Relaxed crystal structures

CaLa3MgAlO8 (Amm2), relaxed in HSE06:
{"group": "Amm2", "cell": {"a": 5.363, "b": 5.362, "c": 12.433}, "sites": [["Ca", "2a", 0, 0, 0], ["La", "2a", 0, 0, 0.2784], ["La", "2b", 0.5, 0, 0.5024], ["La", "2b", 0.5, 0, 0.782], ["Mg", "2b", 0.5, 0, 0.1348], ["Al", "2a", 0, 0, 0.6357], ["O", "2a", 0, 0, 0.4738], ["O", "2a", 0, 0, 0.8111], ["O", "2b", 0.5, 0, 0.3152], ["O", "2b", 0.5, 0, 0.967], ["O", "8f", 0.2414, 0.2411, 0.6419]]}

SrLa3MgGaO8 (Amm2), relaxed in HSE06:
{"group": "Amm2", "cell": {"a": 5.452, "b": 5.465, "c": 12.579}, "sites": [["Sr", "2a", 0, 0, 0], ["La", "2a", 0, 0, 0.2793], ["La", "2b", 0.5, 0, 0.5035], ["La", "2b", 0.5, 0, 0.7825], ["Mg", "2b", 0.5, 0, 0.136], ["Ga", "2a", 0, 0, 0.6425], ["O", "2a", 0, 0, 0.4683], ["O", "2a", 0, 0, 0.8076], ["O", "2b", 0.5, 0, 0.3195], ["O", "2b", 0.5, 0, 0.9663], ["O", "8f", 0.2494, 0.2442, 0.6445]]}

BaLa3MgAlO8 (Amm2), relaxed in HSE06:
{"group": "Amm2", "cell": {"a": 5.418, "b": 5.463, "c": 12.778}, "sites": [["Ba", "2a", 0, 0, 0], ["La", "2a", 0, 0, 0.2817], ["La", "2b", 0.5, 0, 0.5067], ["La", "2b", 0.5, 0, 0.7837], ["Mg", "2b", 0.5, 0, 0.1409], ["Al", "2a", 0, 0, 0.6525], ["O", "2a", 0, 0, 0.4688], ["O", "2a", 0, 0, 0.8011], ["O", "2b", 0.5, 0, 0.3215], ["O", "2b", 0.5, 0, 0.9692], ["O", "8f", 0.2464, 0.2361, 0.6489]]}

SrCaLa3AlO8 (Amm2), relaxed in HSE06:
{"group": "Amm2", "cell": {"a": 5.543, "b": 5.668, "c": 12.657}, "sites": [["Sr", "2a", 0, 0, 0], ["La", "2a", 0, 0, 0.2842], ["La", "2b", 0.5, 0, 0.5056], ["La", "2b", 0.5, 0, 0.7825], ["Ca", "2b", 0.5, 0, 0.1395], ["Al", "2a", 0, 0, 0.6576], ["O", "2a", 0, 0, 0.4603], ["O", "2a", 0, 0, 0.8087], ["O", "2b", 0.5, 0, 0.3257], ["O", "2b", 0.5, 0, 0.96], ["O", "8f", 0.2336, 0.2251, 0.6464]]}

BaLa3MgAlO8 (Pmc21), relaxed in HSE06:
{"group": "Pmc2_1", "cell": {"a": 5.421, "b": 5.513, "c": 12.737}, "sites": [["Ba", "2a", 0, 0.2473, 0], ["La", "2a", 0, 0.2379, 0.2824], ["La", "2b", 0.5, 0.2423, 0.7829], ["La", "2b", 0.5, 0.2654, 0.5063], ["Mg", "2b", 0.5, 0.2482, 0.1419], ["Al", "2a", 0, 0.2508, 0.6514], ["O", "2a", 0, 0.2144, 0.8008], ["O", "2a", 0, 0.2632, 0.4704], ["O", "2b", 0.5, 0.21, 0.3213], ["O", "2b", 0.5, 0.3016, 0.9689], ["O", "4c", 0.2442, 0.4899, 0.6567], ["O", "4c", 0.2488, 0.0185, 0.6416]]}

Ba2La2MgTiO8 (Cmmm), relaxed in HSE06:
{"group": "Cmmm", "cell": {"a": 12.879, "b": 5.634, "c": 5.556}, "sites": [["Ba", "4g", 0.3557, 0, 0], ["La", "4h", 0.1386, 0, 0.5], ["Mg", "2c", 0.5, 0, 0.5], ["Ti", "2a", 0, 0, 0], ["O", "4g", 0.153, 0, 0], ["O", "4h", 0.319, 0, 0.5], ["O", "8n", 0, 0.235, 0.2563]]}
